Relaxed structures: Fm-3m ZrN(100) on P4mm BaTiO3(100)

8 cells of ZrN(100) on 5 of BaTiO3(100), with [010] along [02-1]; the film is strained by −1.4% and −2.9% in the plane and +0.9% along its normal. The learned potential PET-MAD placed the film on the substrate, for up to three pairs of terminations. DFT then relaxed up to 6 Å on each side of the interface, with the rest of the substrate held and the rest of the film rigid, and the same atoms of each slab alone.

The interface (25 Ba, 48 N, 75 O, 25 Ti and 48 Zr atoms), relaxed in r2SCAN+rVV10:
221
Lattice="-7.9523 4.0379 0 -3.9762 -8.0758 0 0 0 46.08" pbc="T T F"
O -5.971 -6.108 7.046
O -9.947 -2.07 7.046
O -5.971 -2.07 7.046
O -1.995 -2.07 7.046
O -5.971 1.968 7.046
Ba -3.967 -8.055 7.091
Ba -7.943 -4.018 7.091
Ba -3.967 -4.018 7.091
Ba -7.943 0.02 7.091
Ba -3.966 0.02 7.091
Ti -5.949 -6.001 8.939
O -9.943 -4.107 8.949
O -5.966 -4.107 8.949
Ti -9.925 -1.964 8.939
Ti -5.949 -1.964 8.939
Ti -1.972 -1.964 8.939
O -9.943 -0.069 8.949
O -5.966 -0.069 8.949
O -1.99 -0.069 8.949
Ti -5.949 2.074 8.939
O -3.985 -6.096 8.957
O -7.961 -2.058 8.957
O -3.985 -2.058 8.957
O -7.961 1.98 8.957
O -3.985 1.98 8.957
Ba -3.973 -8.062 10.996
O -5.966 -6.103 10.986
Ba -7.949 -4.024 10.996
Ba -3.973 -4.024 10.996
O -9.943 -2.065 10.986
O -5.966 -2.065 10.986
O -1.99 -2.065 10.986
Ba -7.949 0.014 10.996
Ba -3.973 0.014 10.996
O -5.966 1.973 10.986
O -3.976 -6.101 12.957
Ti -5.964 -5.989 12.957
O -9.94 -4.123 12.957
O -5.964 -4.123 12.957
O -7.952 -2.064 12.957
O -3.976 -2.063 12.957
Ti -9.94 -1.951 12.957
Ti -5.964 -1.951 12.957
Ti -1.988 -1.951 12.957
O -9.94 -0.085 12.957
O -5.964 -0.085 12.957
O -1.988 -0.085 12.957
O -7.952 1.974 12.957
O -3.976 1.974 12.957
Ti -5.964 2.087 12.957
Ba -3.976 -8.063 14.945
O -5.964 -6.101 14.945
Ba -7.952 -4.025 14.945
Ba -3.976 -4.025 14.945
O -9.94 -2.064 14.945
O -5.964 -2.063 14.945
O -1.988 -2.063 14.945
Ba -7.952 0.013 14.945
Ba -3.976 0.013 14.945
O -5.964 1.974 14.945
O -3.976 -6.101 16.933
Ti -5.964 -5.989 16.933
O -9.94 -4.123 16.933
O -5.964 -4.123 16.933
O -7.952 -2.064 16.933
O -3.976 -2.063 16.933
Ti -9.94 -1.951 16.933
Ti -5.964 -1.951 16.933
Ti -1.988 -1.951 16.933
O -9.94 -0.085 16.933
O -5.964 -0.085 16.933
O -1.988 -0.085 16.933
O -7.952 1.974 16.933
O -3.976 1.974 16.933
Ti -5.964 2.087 16.933
Ba -3.976 -8.063 18.921
O -5.964 -6.101 18.921
Ba -7.952 -4.025 18.921
Ba -3.976 -4.025 18.921
O -9.94 -2.064 18.921
O -5.964 -2.063 18.921
O -1.988 -2.063 18.921
Ba -7.952 0.013 18.921
Ba -3.976 0.013 18.921
O -5.964 1.974 18.921
Ti -5.993 -6.021 20.846
Ti -5.986 -1.98 20.836
O -9.928 -4.074 20.919
O -7.915 -2.072 20.929
O -3.971 -2.075 20.925
Ti -9.946 -2.005 20.86
Ti -2.007 -2.03 20.895
O -9.95 -0.07 20.927
O -1.986 -0.079 20.922
O -7.941 1.951 20.933
O -3.985 1.98 20.906
Ti -5.954 2.097 20.874
O -3.966 -6.104 20.991
O -5.967 -4.132 20.951
O -5.956 -0.087 20.962
Ba -0.071 -0.114 22.791
Ba -3.973 -0.018 22.764
Ba -3.991 -4.038 22.882
O -9.762 -2.024 22.943
Ba -7.987 0.04 22.862
O -6.149 -6.163 22.958
Ba -7.892 -3.995 23.029
O -5.88 -2.125 22.95
O -1.985 -2.096 23.031
O -5.947 2.135 22.951
O -4.037 -6.239 24.488
O -5.984 0.091 24.613
Ti -10.282 -2.049 24.717
Ti -5.73 -1.637 24.725
Ti -6.09 -6.386 24.781
Ti -6.02 2.149 24.849
O -2.214 -4.187 25.134
Ti -1.913 -2.151 25.113
O -9.848 -3.886 25.165
O -3.88 -1.779 25.186
O -1.596 -0.15 25.18
O -7.881 1.699 25.155
O -4.105 1.842 25.184
O -7.255 -2.305 25.418
O -5.786 -4.766 25.463
Zr -7.606 0.817 27.215
Zr -2.646 -4.324 27.287
N -1.725 -2.244 27.345
Zr -0.786 -0.181 27.274
Zr -9.667 -3.339 27.354
Zr -3.781 -1.314 27.367
Zr -4.623 1.749 27.378
N -3.712 -6.309 27.476
Zr -5.661 -5.202 27.493
Zr -6.764 -2.277 27.469
N -5.705 -0.263 27.503
N -6.685 2.789 27.508
N -7.697 -4.291 27.622
N -4.685 -3.264 27.606
N -8.665 -1.213 27.582
N -2.697 0.781 27.554
N -2.711 -4.284 29.701
N -9.667 -3.273 29.694
N -6.693 -2.264 29.746
Zr -1.704 -2.256 29.699
N -3.708 -1.248 29.699
N -0.719 -0.238 29.664
N -7.671 0.775 29.653
N -4.691 1.771 29.705
Zr -3.686 -6.315 29.779
N -5.688 -5.281 29.759
Zr -7.702 -4.284 29.834
Zr -4.673 -3.258 29.83
Zr -8.686 -1.225 29.802
Zr -5.697 -0.234 29.787
Zr -2.7 0.751 29.807
Zr -6.696 2.776 29.777
N -3.703 -6.298 32.102
Zr -5.691 -5.289 32.102
N -7.679 -4.279 32.102
Zr -2.709 -4.279 32.102
Zr -9.667 -3.27 32.102
N -4.697 -3.27 32.102
Zr -6.685 -2.26 32.102
N -1.715 -2.26 32.102
N -8.673 -1.251 32.102
Zr -3.703 -1.251 32.102
N -5.691 -0.241 32.102
Zr -0.721 -0.241 32.102
Zr -7.679 0.768 32.102
N -2.709 0.768 32.102
Zr -4.697 1.778 32.102
N -6.685 2.787 32.102
Zr -3.703 -6.298 34.412
N -5.691 -5.289 34.412
Zr -7.679 -4.279 34.412
N -2.709 -4.279 34.412
N -9.667 -3.27 34.412
Zr -4.697 -3.27 34.412
N -6.685 -2.26 34.412
Zr -1.715 -2.26 34.412
Zr -8.673 -1.251 34.412
N -3.703 -1.251 34.412
Zr -5.691 -0.241 34.412
N -0.721 -0.241 34.412
N -7.679 0.768 34.412
Zr -2.709 0.768 34.412
N -4.697 1.778 34.412
Zr -6.685 2.787 34.412
N -3.703 -6.299 36.736
Zr -5.692 -5.29 36.703
N -7.679 -4.28 36.736
Zr -2.71 -4.281 36.703
Zr -9.669 -3.271 36.703
N -4.697 -3.271 36.736
Zr -6.687 -2.262 36.703
N -1.715 -2.261 36.736
N -8.673 -1.252 36.736
Zr -3.704 -1.252 36.703
N -5.691 -0.242 36.736
Zr -0.722 -0.243 36.703
Zr -7.681 0.767 36.703
N -2.709 0.767 36.736
Zr -4.699 1.776 36.703
N -6.685 2.786 36.736
Zr -3.703 -6.298 38.907
Zr -7.679 -4.279 38.907
Zr -4.697 -3.269 38.907
Zr -1.715 -2.26 38.907
Zr -8.673 -1.25 38.907
Zr -5.691 -0.241 38.907
Zr -2.709 0.769 38.907
Zr -6.685 2.788 38.907
N -5.689 -5.287 39.13
N -2.707 -4.278 39.13
N -9.665 -3.268 39.13
N -6.683 -2.259 39.13
N -3.701 -1.249 39.13
N -0.719 -0.24 39.13
N -7.677 0.77 39.13
N -4.695 1.779 39.13

The strained slab of Fm-3m ZrN(100) alone (48 N and 48 Zr atoms), relaxed in r2SCAN+rVV10:
96
Lattice="-7.9523 4.0379 0 -3.9762 -8.0758 0 0 0 25.6" pbc="T T F"
N -3.662 -6.352 6.954
N -7.638 -4.333 6.954
N -4.656 -3.323 6.954
N -1.674 -2.314 6.954
N -8.632 -1.304 6.954
N -5.65 -0.295 6.954
N -2.668 0.715 6.954
N -6.644 2.734 6.955
Zr -5.65 -5.342 7.121
Zr -2.668 -4.333 7.121
Zr -9.626 -3.323 7.121
Zr -6.644 -2.314 7.121
Zr -3.662 -1.304 7.121
Zr -0.68 -0.295 7.121
Zr -7.638 0.714 7.121
Zr -4.656 1.724 7.121
N -5.65 -5.342 9.324
N -2.668 -4.333 9.324
N -9.626 -3.323 9.324
N -6.644 -2.314 9.324
N -3.662 -1.304 9.324
N -0.68 -0.295 9.324
N -7.638 0.714 9.324
N -4.656 1.724 9.324
Zr -3.662 -6.352 9.355
Zr -7.638 -4.333 9.355
Zr -4.656 -3.323 9.355
Zr -1.674 -2.314 9.355
Zr -8.632 -1.305 9.355
Zr -5.65 -0.295 9.355
Zr -2.668 0.715 9.355
Zr -6.644 2.734 9.355
N -3.662 -6.352 11.645
Zr -5.65 -5.342 11.645
N -7.638 -4.333 11.645
Zr -2.668 -4.333 11.645
Zr -9.626 -3.324 11.645
N -4.656 -3.324 11.645
Zr -6.644 -2.314 11.645
N -1.674 -2.314 11.645
N -8.632 -1.305 11.645
Zr -3.662 -1.304 11.645
N -5.65 -0.295 11.645
Zr -0.68 -0.295 11.645
Zr -7.638 0.714 11.645
N -2.668 0.714 11.645
Zr -4.656 1.724 11.645
N -6.644 2.733 11.645
Zr -3.662 -6.352 13.955
N -5.65 -5.342 13.955
Zr -7.638 -4.333 13.955
N -2.668 -4.333 13.955
N -9.626 -3.324 13.955
Zr -4.656 -3.324 13.955
N -6.644 -2.314 13.955
Zr -1.674 -2.314 13.955
Zr -8.632 -1.305 13.955
N -3.662 -1.304 13.955
Zr -5.65 -0.295 13.955
N -0.68 -0.295 13.955
N -7.638 0.714 13.955
Zr -2.668 0.714 13.955
N -4.656 1.724 13.955
Zr -6.644 2.733 13.955
Zr -5.651 -5.344 16.246
Zr -2.669 -4.334 16.246
Zr -9.627 -3.325 16.246
Zr -6.645 -2.315 16.246
Zr -3.663 -1.306 16.246
Zr -0.681 -0.296 16.246
Zr -7.639 0.713 16.246
Zr -4.657 1.723 16.246
N -3.662 -6.353 16.279
N -7.638 -4.334 16.279
N -4.655 -3.324 16.279
N -1.673 -2.315 16.279
N -8.632 -1.305 16.279
N -5.65 -0.296 16.279
N -2.667 0.714 16.279
N -6.644 2.733 16.279
Zr -3.661 -6.351 18.45
Zr -7.638 -4.332 18.45
Zr -4.655 -3.323 18.45
Zr -1.673 -2.313 18.45
Zr -8.632 -1.304 18.45
Zr -5.649 -0.294 18.45
Zr -2.667 0.715 18.45
Zr -6.644 2.734 18.45
N -5.648 -5.341 18.673
N -2.666 -4.331 18.673
N -9.624 -3.322 18.673
N -6.642 -2.312 18.673
N -3.66 -1.303 18.673
N -0.678 -0.293 18.673
N -7.636 0.716 18.673
N -4.654 1.726 18.673

The interface (25 Ba, 48 N, 75 O, 25 Ti and 48 Zr atoms), relaxed in r2SCAN+rVV10:
221
Lattice="-7.9523 4.0379 0 -3.9762 -8.0758 0 0 0 46.08" pbc="T T F"
O -3.88 -6.147 6.655
O -9.894 -4.188 6.677
O -5.917 -4.189 6.677
O -7.856 -2.109 6.655
O -3.88 -2.109 6.655
O -9.893 -0.151 6.677
O -5.917 -0.151 6.677
O -1.941 -0.151 6.677
O -7.856 1.929 6.655
O -3.88 1.929 6.655
Ti -6.04 -5.98 6.787
Ti -10.016 -1.942 6.787
Ti -6.04 -1.942 6.787
Ti -2.064 -1.942 6.787
Ti -6.04 2.096 6.787
Ba -7.971 -4.029 8.588
Ba -3.995 -4.029 8.588
Ba -7.971 0.009 8.588
Ba -3.995 0.009 8.588
Ba -0.019 0.009 8.588
O -5.942 -6.109 8.667
O -9.918 -2.072 8.667
O -5.942 -2.072 8.667
O -1.966 -2.072 8.667
O -5.942 1.966 8.667
O -3.928 -6.114 10.655
Ti -6.033 -5.975 10.672
O -9.921 -4.141 10.657
O -5.945 -4.141 10.657
O -7.904 -2.076 10.655
O -3.928 -2.076 10.655
Ti -10.009 -1.937 10.672
Ti -6.033 -1.937 10.672
Ti -2.057 -1.937 10.672
O -9.921 -0.103 10.657
O -5.945 -0.103 10.657
O -1.969 -0.103 10.657
O -7.904 1.962 10.655
O -3.928 1.962 10.655
Ti -6.033 2.101 10.672
Ba -3.976 -8.063 12.64
O -5.964 -6.101 12.64
Ba -7.952 -4.025 12.64
Ba -3.976 -4.025 12.64
O -9.94 -2.064 12.64
O -5.964 -2.063 12.64
O -1.988 -2.063 12.64
Ba -7.952 0.013 12.64
Ba -3.976 0.013 12.64
O -5.964 1.974 12.64
O -3.976 -6.101 14.628
Ti -5.964 -5.989 14.628
O -9.94 -4.123 14.628
O -5.964 -4.123 14.628
O -7.952 -2.064 14.628
O -3.976 -2.063 14.628
Ti -9.94 -1.951 14.628
Ti -5.964 -1.951 14.628
Ti -1.988 -1.951 14.628
O -9.94 -0.085 14.628
O -5.964 -0.085 14.628
O -1.988 -0.085 14.628
O -7.952 1.974 14.628
O -3.976 1.974 14.628
Ti -5.964 2.087 14.628
Ba -3.976 -8.063 16.617
O -5.964 -6.101 16.617
Ba -7.952 -4.025 16.617
Ba -3.976 -4.025 16.617
O -9.94 -2.064 16.617
O -5.964 -2.063 16.617
O -1.988 -2.063 16.617
Ba -7.952 0.013 16.617
Ba -3.976 0.013 16.617
O -5.964 1.974 16.617
O -3.976 -6.101 18.605
Ti -5.964 -5.989 18.605
O -9.94 -4.123 18.605
O -5.964 -4.123 18.605
O -7.952 -2.064 18.605
O -3.976 -2.063 18.605
Ti -9.94 -1.951 18.605
Ti -5.964 -1.951 18.605
Ti -1.988 -1.951 18.605
O -9.94 -0.085 18.605
O -5.964 -0.085 18.605
O -1.988 -0.085 18.605
O -7.952 1.974 18.605
O -3.976 1.974 18.605
Ti -5.964 2.087 18.605
O -5.964 -6.098 20.612
Ba -7.985 -3.995 20.582
Ba -3.943 -3.998 20.582
O -9.97 -2.06 20.594
O -5.964 -2.088 20.589
O -1.984 -2.036 20.592
Ba -7.954 0.01 20.582
Ba -4.012 -0.03 20.58
O -5.937 1.973 20.593
Ba -7.918 4.006 20.582
Ti -5.966 -6.055 22.419
O -9.933 -4.104 22.626
O -7.97 -2.045 22.612
O -3.971 -2.044 22.619
O -5.973 -0.075 22.62
O -9.939 -0.036 22.624
O -7.937 1.985 22.618
O -4.035 -6.093 22.688
O -5.972 -4.168 22.677
Ti -9.925 -1.971 22.663
Ti -5.973 -1.97 22.658
Ti -1.99 -1.997 22.667
O -1.976 0.007 22.682
O -3.91 1.961 22.689
Ti -5.981 2.053 22.663
Ba -7.961 -4.083 24.525
Ba -11.908 -4 24.541
Ba -4.021 -4.031 24.53
O -5.983 -2.099 24.519
O -9.966 -2.046 24.522
O -1.971 -2.025 24.524
Ba -7.952 0.008 24.528
Ba -3.948 -0.022 24.541
O -5.933 1.949 24.524
O -5.962 -6.087 25.308
Zr -5.962 -6.081 27.273
N -3.988 -7.11 27.661
N -7.936 -5.053 27.663
N -4.948 -4.079 27.657
N -1.995 -3.082 27.702
N -8.918 -2.053 27.71
N -5.952 -1.005 27.702
N -3 -0.008 27.658
N -6.982 2.003 27.708
Zr -2.939 -5.102 27.869
Zr -9.938 -4.063 27.907
Zr -6.924 -3.008 27.871
Zr -3.974 -2.044 27.899
Zr -1.023 -1.08 27.871
Zr -7.95 -0.025 27.943
Zr -5.009 1.015 27.87
N -5.962 -6.082 30.019
Zr -4.019 -7.078 30.08
Zr -7.905 -5.086 30.08
N -2.974 -5.079 30.067
N -9.938 -4.063 30.065
Zr -4.982 -4.11 30.078
Zr -2.01 -3.053 30.094
N -6.95 -3.045 30.067
Zr -8.948 -2.067 30.095
N -3.974 -2.044 30.061
Zr -5.937 -1.035 30.094
N -0.997 -1.042 30.068
N -7.95 -0.025 30.099
Zr -2.965 0.022 30.078
N -4.973 0.991 30.068
Zr -6.952 2.018 30.094
N -3.974 -7.091 32.381
Zr -5.962 -6.082 32.381
N -7.95 -5.072 32.381
Zr -2.98 -5.072 32.381
Zr -9.938 -4.063 32.381
N -4.968 -4.063 32.381
Zr -6.956 -3.053 32.381
N -1.986 -3.053 32.381
N -8.944 -2.044 32.381
Zr -3.974 -2.044 32.381
N -5.962 -1.034 32.381
Zr -0.992 -1.034 32.381
Zr -7.95 -0.025 32.381
N -2.98 -0.025 32.381
Zr -4.968 0.985 32.381
N -6.956 1.994 32.381
Zr -3.974 -7.091 34.691
N -5.962 -6.082 34.691
Zr -7.95 -5.072 34.691
N -2.98 -5.072 34.691
N -9.938 -4.063 34.691
Zr -4.968 -4.063 34.691
N -6.956 -3.053 34.691
Zr -1.986 -3.053 34.691
Zr -8.944 -2.044 34.691
N -3.974 -2.044 34.691
Zr -5.962 -1.034 34.691
N -0.992 -1.034 34.691
N -7.95 -0.025 34.691
Zr -2.98 -0.025 34.691
N -4.968 0.985 34.691
Zr -6.956 1.994 34.691
N -3.973 -7.092 37.015
Zr -5.963 -6.083 36.982
N -7.949 -5.073 37.015
Zr -2.981 -5.074 36.982
Zr -9.939 -4.064 36.982
N -4.967 -4.064 37.015
Zr -6.957 -3.055 36.982
N -1.985 -3.054 37.015
N -8.944 -2.045 37.015
Zr -3.975 -2.045 36.982
N -5.961 -1.035 37.015
Zr -0.993 -1.036 36.982
Zr -7.951 -0.026 36.982
N -2.979 -0.026 37.015
Zr -4.969 0.983 36.982
N -6.955 1.993 37.015
Zr -3.973 -7.09 39.186
Zr -7.949 -5.071 39.186
Zr -4.967 -4.062 39.186
Zr -1.985 -3.053 39.186
Zr -8.944 -2.043 39.186
Zr -5.961 -1.034 39.186
Zr -2.979 -0.024 39.186
Zr -6.955 1.995 39.186
N -5.96 -6.08 39.409
N -2.978 -5.071 39.409
N -9.936 -4.061 39.409
N -6.954 -3.052 39.409
N -3.972 -2.042 39.409
N -0.99 -1.033 39.409
N -7.948 -0.023 39.409
N -4.966 0.986 39.409
